Relaxed structures from a DFT study of an O vacancy in a stack of amorphous SiO2 between TiN(001) electrodes with 1.7 more O per nm²

They can include metastable forms and reference structures, such as a clean host or a free molecule. Learned potentials proposed many of the starting structures, and made any amorphous part.

A periodic cell (N65O91Si44Ti65), relaxed in r2SCAN:
265
Lattice="10.79 0 0 0 10.79 0 -0.142 -1.2255 29.3194" pbc="T T T"
N 4.896 5.163 0.04
N 2.386 6.883 0.034
N 3.996 9.329 0.047
N 1.542 0.208 0.117
Ti 3.621 0.562 0.097
N 5.735 1.027 0.121
Ti 7.819 1.382 0.134
N 9.92 1.857 0.105
N 3.226 2.69 0.051
Ti 9.573 3.955 0.096
N 0.769 4.345 0.065
Ti 4.421 7.312 0.055
N 6.575 7.7 0.115
N 10.678 8.515 0.14
N 8.24 10.175 0.062
Ti 1.189 2.278 0.204
Ti 2.812 4.758 0.164
N 9.026 6.029 0.154
Ti 8.638 8.117 0.219
Ti 10.279 10.601 0.227
N 5.332 3.116 2.123
N 2.825 4.777 2.145
Ti 4.931 5.18 2.137
N 6.973 5.594 2.128
N 4.468 7.253 2.141
Ti 1.591 0.15 2.211
N 3.657 0.616 2.153
Ti 5.724 1.038 2.166
N 7.797 1.464 2.161
Ti 9.867 1.894 2.212
N 1.175 2.28 2.172
Ti 3.301 2.69 2.16
N 9.45 3.94 2.157
Ti 0.714 4.391 2.198
Ti 9.034 5.984 2.2
N 0.329 6.431 2.163
Ti 2.406 6.899 2.172
Ti 6.519 7.651 2.19
N 8.629 8.091 2.198
Ti 10.754 8.478 2.225
N 1.986 8.92 2.161
Ti 4.035 9.331 2.158
N 6.13 9.75 2.15
Ti 8.192 10.185 2.207
N 10.285 10.581 2.203
Ti 7.375 3.533 2.28
Ti 3.666 0.622 4.24
N 1.583 0.196 4.301
N 5.717 1.029 4.28
Ti 7.787 1.425 4.307
N 9.878 1.866 4.325
Ti 1.18 2.278 4.317
N 3.239 2.693 4.269
Ti 5.287 3.115 4.319
N 7.388 3.535 4.294
Ti 9.478 3.953 4.27
N 0.748 4.363 4.302
Ti 2.822 4.774 4.259
N 4.893 5.188 4.268
Ti 6.95 5.616 4.263
N 9.042 6.013 4.312
Ti 0.335 6.432 4.307
N 2.396 6.855 4.288
Ti 4.47 7.26 4.286
N 6.544 7.681 4.3
Ti 8.627 8.089 4.322
N 10.712 8.488 4.307
N 4.06 9.338 4.29
Ti 6.147 9.74 4.296
N 8.207 10.155 4.308
Ti 10.279 10.559 4.308
Ti 1.984 8.919 4.366
N 10.286 -0.221 6.425
Ti 1.611 0.192 6.413
N 3.658 0.63 6.441
Ti 5.714 1.027 6.392
N 7.799 1.456 6.438
Ti 9.872 1.878 6.362
N 1.153 2.275 6.388
Ti 3.207 2.678 6.362
N 5.315 3.122 6.406
Ti 7.428 3.563 6.404
Ti 0.684 4.356 6.418
N 2.816 4.773 6.41
Ti 4.929 5.211 6.395
Ti 9.015 5.963 6.424
Ti 2.412 6.853 6.401
N 4.471 7.268 6.43
Ti 6.534 7.653 6.403
N 8.625 8.071 6.423
Ti 10.71 8.477 6.41
N 1.996 8.915 6.449
Ti 4.077 9.363 6.415
N 6.14 9.746 6.429
Ti 8.191 10.159 6.404
N 9.454 3.92 6.479
N 6.966 5.6 6.453
N 0.323 6.418 6.466
Ti 7.735 1.428 8.43
Ti 1.256 2.283 8.404
N 3.227 2.733 8.399
Ti 5.285 3.133 8.376
Ti 2.84 4.765 8.422
Ti 8.615 8.052 8.419
Ti 10.26 10.43 8.441
N 1.59 0.19 8.493
N 5.745 1.059 8.522
N 7.371 3.54 8.533
N 0.729 4.296 8.453
N 4.872 5.196 8.537
N 2.435 6.84 8.506
Ti 4.461 7.273 8.465
N 6.539 7.671 8.465
Ti 2.001 8.935 8.47
N 4.058 9.389 8.505
N 8.223 10.155 8.496
N 9.019 6.018 8.56
N 10.696 8.467 8.556
Ti 6.159 9.764 8.601
Ti 3.702 0.683 8.706
Ti 0.372 6.424 8.659
Ti 9.376 4.08 8.831
Ti 6.887 5.634 8.785
N 9.829 1.771 9.027
O 0.645 6.027 10.481
O 6.29 9.635 10.472
O 3.651 1.384 10.556
Si 10.426 1.444 10.602
O 1.157 2.064 10.552
O 10.463 -0.236 10.661
O 9.327 4.143 10.734
O 6.767 5.872 10.65
O 2.668 4.046 10.923
O 4.147 8.029 10.942
O 1.738 8.732 10.898
Si 2.633 2.394 11.261
Si 1.538 5.163 11.486
Si 5.388 8.969 11.572
Si 0.646 9.681 11.663
O 8.507 7.552 11.782
Si 2.803 7.84 11.847
O 9.832 2.001 11.995
Si 7.113 6.687 11.974
Si 9.87 3.646 12.164
O 2.453 6.312 12.191
O 0.577 4.259 12.428
O 1.398 0.027 12.466
O 6.083 7.829 12.472
O 4.807 10.14 12.534
O 10.68 8.703 12.655
O 2.639 2.163 12.886
Si 9.347 7.95 13.11
O 7.258 5.751 13.294
O 2.941 8.557 13.297
O 9.076 3.961 13.541
Si 2.188 0.786 13.664
O 9.71 6.546 13.843
Si 3.862 9.827 13.817
Si 8.588 5.383 14.129
O 8.569 8.947 14.13
O 1.055 1.072 14.797
O 4.854 9.277 14.979
O 8.323 5.424 15.725
Si 8.723 9.255 15.723
O 10.003 -0.527 15.964
Si 0.481 0.5 16.212
O 7.209 9.706 16.245
O 9.193 7.875 16.415
Si 5.62 9.247 16.406
Si 9.119 6.319 16.827
O 1.889 0.032 16.91
O 10.623 1.652 17.129
O 10.552 5.605 17.061
O 5.644 7.762 17.099
O 4.587 -0.628 17.303
Si 3.053 -0.54 17.89
O 2.425 8.773 18.157
O 8.42 6.344 18.275
Si 0.527 5.212 18.445
O 1.893 6.088 18.352
O 0.586 3.601 18.612
Si 10.574 2.183 18.653
Si 5.599 7.329 18.674
O 6.079 5.778 18.881
Si 2.545 7.419 19.017
O 9.014 2.247 19.145
O 3.276 0.399 19.202
O 4.11 7.222 19.267
O 6.322 8.587 19.454
O 0.558 1.135 19.615
O 6.916 0.524 19.699
O 10.456 5.69 19.744
Si 8.95 6.266 19.803
O 6.681 3.183 19.88
Si 7.71 1.917 20.08
Si 6.472 4.789 20.12
O 9.002 7.725 20.429
Si 6.382 9.919 20.415
O 1.849 7.697 20.457
O 7.923 5.322 20.63
Si 3.493 0.273 20.814
O 10.156 -0.823 20.914
O 2.459 5.154 20.948
O 4.866 -0.616 21.006
Si 0.523 0.308 21.012
O 5.289 5.01 21.195
O 2.02 -0.27 21.319
Si 9.033 8.94 21.471
O 7.533 9.575 21.528
O 8.218 1.719 21.621
Si 2.015 6.607 21.634
O 3.714 1.639 21.677
Si 3.842 5.161 21.868
O 0.033 1.32 22.175
O 0.712 6.643 22.534
O 3.449 6.651 22.473
Si 9.362 1.673 22.781
O 3.691 3.998 22.942
O 9.513 8.396 22.919
Si 3.706 2.402 23.116
O 9.13 5.831 23.17
O 9.501 3.171 23.362
Si 10.208 7.015 23.419
O 7.091 4.092 23.714
O 2.338 2.095 23.944
O 5.154 2.146 23.852
Si 8.67 4.458 23.884
O 9.041 0.573 23.96
Si 6.125 3.16 24.658
O -0.04 7.198 24.932
O 3.869 0.129 25.113
O 1.78 9.201 25.051
Si 1.441 2.184 25.291
Si 9.698 0.223 25.433
O 0.314 1.037 25.426
O 9.068 4.714 25.422
O 0.675 3.579 25.527
O 5.138 4.156 25.48
O 4.142 8.238 25.531
O 6.291 6.595 25.588
O 7.14 2.422 25.677
Si 3.218 9.529 25.685
Si 0.551 8.425 25.821
O 10.101 9.496 25.851
Si 10.216 4.158 26.401
Si 5.797 5.266 26.437
Si 5.292 7.577 26.434
O 2.486 1.96 26.526
O 8.628 0.623 26.6
Si 3.736 0.921 26.574
Si 7.97 2.081 27.022
O 3.233 -0.565 27.241
O 9.399 2.953 27.218
O 4.639 6.2 27.237
O 1.205 7.976 27.225
O 4.988 1.581 27.259
O 6.884 4.623 27.386
O -0.014 5.225 27.423
O 5.989 8.606 27.397
N 7.381 2.111 28.657
Ti 1.711 7.723 29.056
Ti 5.104 1.845 29.177
Ti 6.83 4.495 29.287
Ti 0.185 5.239 29.284
Ti 6.056 8.53 29.3

A periodic cell (N65O91Si44Ti65, net moment 0.3 μB), relaxed in HSE06:
265
Lattice="10.79 0 0 0 10.79 0 -0.142 -1.2255 29.3194" pbc="T T T"
Ti 6.99 5.78 0.019
Ti 0.325 6.468 0.029
Ti 6.238 9.739 0.039
N 3.22 2.681 0.07
Ti 9.6 3.912 0.133
N 0.767 4.329 0.105
N 4.886 5.156 0.085
N 2.38 6.901 0.064
Ti 4.357 7.323 0.09
N 3.962 9.316 0.077
N 8.249 10.181 0.077
N 1.532 0.197 0.152
Ti 3.623 0.547 0.154
N 5.743 1.026 0.159
Ti 7.784 1.364 0.174
N 9.927 1.857 0.162
Ti 1.216 2.286 0.246
Ti 2.802 4.736 0.216
N 9.013 6.033 0.189
N 6.587 7.705 0.158
N 10.683 8.518 0.177
Ti 8.649 8.148 0.263
Ti 10.263 10.607 0.293
N 6.973 5.595 2.131
N 4.47 7.244 2.149
Ti 1.617 0.127 2.237
N 3.661 0.617 2.167
Ti 5.698 1.031 2.186
N 7.792 1.464 2.185
N 1.174 2.277 2.19
Ti 3.304 2.692 2.177
N 5.327 3.115 2.153
N 9.44 3.939 2.159
Ti 0.685 4.395 2.232
N 2.821 4.774 2.167
Ti 4.951 5.181 2.161
Ti 9.017 5.965 2.231
N 0.322 6.426 2.173
Ti 2.41 6.909 2.213
Ti 6.503 7.633 2.228
N 8.633 8.091 2.219
N 1.979 8.916 2.198
Ti 4.016 9.328 2.187
N 6.125 9.748 2.167
Ti 8.186 10.195 2.228
N 10.285 10.583 2.232
Ti 9.867 1.913 2.263
Ti 7.376 3.533 2.308
Ti -0.009 8.474 2.263
Ti 3.679 0.632 4.204
Ti 2.82 4.744 4.238
Ti 6.947 5.63 4.25
N 1.577 0.197 4.308
N 5.715 1.023 4.281
Ti 7.772 1.395 4.332
N 9.879 1.863 4.332
N 3.238 2.681 4.28
Ti 5.249 3.129 4.338
N 7.387 3.535 4.301
Ti 9.497 3.938 4.254
N 0.748 4.359 4.317
N 4.888 5.19 4.262
N 9.048 6.013 4.314
Ti 0.339 6.446 4.287
N 2.386 6.862 4.299
Ti 4.445 7.247 4.288
N 6.538 7.683 4.302
N 10.713 8.487 4.31
N 4.058 9.337 4.301
Ti 6.182 9.721 4.277
N 8.206 10.157 4.323
Ti 10.245 10.542 4.289
Ti 1.218 2.276 4.357
Ti 8.629 8.125 4.356
Ti 1.967 8.943 4.414
Ti 9.848 1.883 6.341
N 10.276 -0.222 6.433
Ti 1.634 0.176 6.398
N 3.664 0.64 6.435
Ti 5.732 1.038 6.394
N 7.791 1.453 6.419
N 1.143 2.273 6.385
Ti 3.201 2.654 6.357
N 5.317 3.117 6.386
Ti 7.447 3.567 6.379
Ti 0.655 4.368 6.404
N 2.816 4.767 6.408
Ti 4.952 5.194 6.372
Ti 8.993 5.946 6.39
Ti 2.432 6.877 6.37
N 4.471 7.261 6.414
Ti 6.515 7.645 6.38
N 8.624 8.064 6.405
Ti 10.724 8.473 6.395
N 1.997 8.911 6.447
Ti 4.063 9.374 6.395
N 6.144 9.745 6.419
Ti 8.175 10.152 6.394
N 9.458 3.918 6.472
N 6.962 5.602 6.45
N 0.324 6.416 6.46
Ti 5.266 3.152 8.34
Ti 7.737 1.411 8.392
Ti 1.289 2.265 8.368
N 3.241 2.735 8.394
N 0.73 4.292 8.412
Ti 2.841 4.755 8.382
Ti 4.466 7.229 8.415
N 6.528 7.673 8.437
Ti 8.619 8.063 8.375
Ti 1.997 8.961 8.425
Ti 10.231 10.411 8.431
N 1.591 0.189 8.473
N 5.74 1.052 8.502
N 7.385 3.542 8.495
N 4.873 5.206 8.516
N 9.024 6.01 8.528
N 2.44 6.837 8.46
N 10.695 8.466 8.543
N 4.062 9.393 8.468
N 8.216 10.153 8.481
Ti 0.38 6.438 8.628
Ti 6.149 9.74 8.586
Ti 3.734 0.71 8.705
Ti 9.371 4.108 8.802
Ti 6.89 5.647 8.754
N 9.825 1.762 8.997
O 0.676 6.016 10.43
O 6.262 9.625 10.444
O 3.643 1.382 10.539
O 1.157 2.073 10.521
O 10.467 -0.227 10.634
Si 10.427 1.452 10.567
O 6.784 5.881 10.611
O 9.339 4.142 10.687
O 2.674 4.042 10.918
O 4.121 8.039 10.933
O 1.719 8.731 10.902
Si 2.626 2.394 11.244
Si 1.545 5.163 11.462
Si 5.369 8.962 11.553
Si 0.633 9.69 11.652
O 8.487 7.568 11.773
Si 2.785 7.845 11.843
Si 7.105 6.687 11.945
O 9.829 2.01 11.957
Si 9.869 3.651 12.122
O 2.44 6.316 12.181
O 0.569 4.269 12.393
O 6.063 7.814 12.437
O 1.382 0.033 12.457
O 4.807 10.132 12.524
O 10.649 8.724 12.637
O 2.632 2.156 12.867
Si 9.323 7.97 13.098
O 7.248 5.748 13.262
O 2.934 8.559 13.292
O 9.071 3.975 13.492
Si 2.184 0.782 13.649
O 9.688 6.564 13.821
Si 3.855 9.83 13.801
Si 8.58 5.388 14.094
O 8.556 8.969 14.12
O 1.066 1.059 14.795
O 4.835 9.3 14.977
O 8.329 5.42 15.691
Si 8.711 9.27 15.713
O 9.998 -0.525 15.962
Si 0.479 0.499 16.207
O 7.198 9.723 16.231
O 9.169 7.881 16.391
Si 5.609 9.267 16.397
Si 9.121 6.323 16.789
O 1.879 0.034 16.917
O 10.563 5.63 17.022
O 10.619 1.654 17.115
O 5.635 7.785 17.09
O 4.577 -0.611 17.295
Si 3.05 -0.523 17.895
O 8.423 6.326 18.235
O 2.424 8.794 18.177
O 1.892 6.104 18.334
Si 0.527 5.228 18.408
Si 10.572 2.198 18.633
O 0.577 3.618 18.573
Si 5.594 7.351 18.663
O 6.084 5.808 18.877
Si 2.543 7.426 19.013
O 9.015 2.257 19.125
O 3.289 0.417 19.204
O 4.107 7.228 19.249
O 6.31 8.612 19.441
O 0.557 1.162 19.604
O 6.92 0.547 19.703
O 10.456 5.702 19.705
Si 8.956 6.285 19.759
O 6.7 3.213 19.869
Si 7.718 1.939 20.07
Si 6.488 4.817 20.109
Si 6.389 -0.853 20.407
O 9.018 7.757 20.356
O 1.857 7.681 20.459
O 7.935 5.362 20.61
Si 3.504 0.29 20.816
O 10.172 -0.807 20.903
O 2.49 5.145 20.943
O 4.877 -0.598 21.002
Si 0.529 0.33 20.996
O 5.313 5.032 21.192
O 2.026 -0.246 21.305
Si 9.05 8.941 21.432
O 7.551 9.575 21.501
O 8.235 1.75 21.607
Si 2.027 6.587 21.629
O 3.734 1.635 21.705
Si 3.868 5.162 21.865
O 0.04 1.339 22.158
O 0.717 6.598 22.518
O 3.453 6.643 22.472
Si 9.373 1.69 22.768
O 3.731 4.001 22.938
O 9.53 8.367 22.865
Si 3.737 2.41 23.136
O 9.136 5.825 23.209
O 9.513 3.174 23.376
Si 10.224 7.004 23.403
O 7.114 4.09 23.771
O 9.05 0.581 23.936
O 5.177 2.156 23.881
Si 8.692 4.452 23.926
O 2.376 2.121 23.975
Si 6.142 3.161 24.705
O -0.006 7.213 24.905
O 1.823 9.194 25.08
O 3.899 0.13 25.163
Si 1.462 2.185 25.308
Si 9.718 0.232 25.4
O 0.33 1.044 25.383
O 5.149 4.156 25.518
O 9.103 4.698 25.461
O 0.7 3.575 25.575
O 4.176 8.238 25.573
O 7.141 2.42 25.73
O 6.303 6.585 25.655
Si 3.253 9.528 25.721
Si 0.565 8.435 25.806
O 10.122 9.505 25.802
Si 10.24 4.144 26.452
Si 5.794 5.257 26.489
Si 5.308 7.571 26.491
O 8.668 0.625 26.578
Si 3.738 0.912 26.623
O 2.476 1.931 26.557
Si 7.997 2.057 27.052
O 1.171 7.981 27.234
O 3.245 -0.577 27.277
O 4.973 1.587 27.317
O 9.417 2.941 27.262
O 4.639 6.197 27.285
O 6.867 4.614 27.448
O 0 5.2 27.486
O 5.996 8.593 27.461
N 7.416 2.051 28.68
Ti 1.675 7.733 29.033
Ti 5.068 1.854 29.222
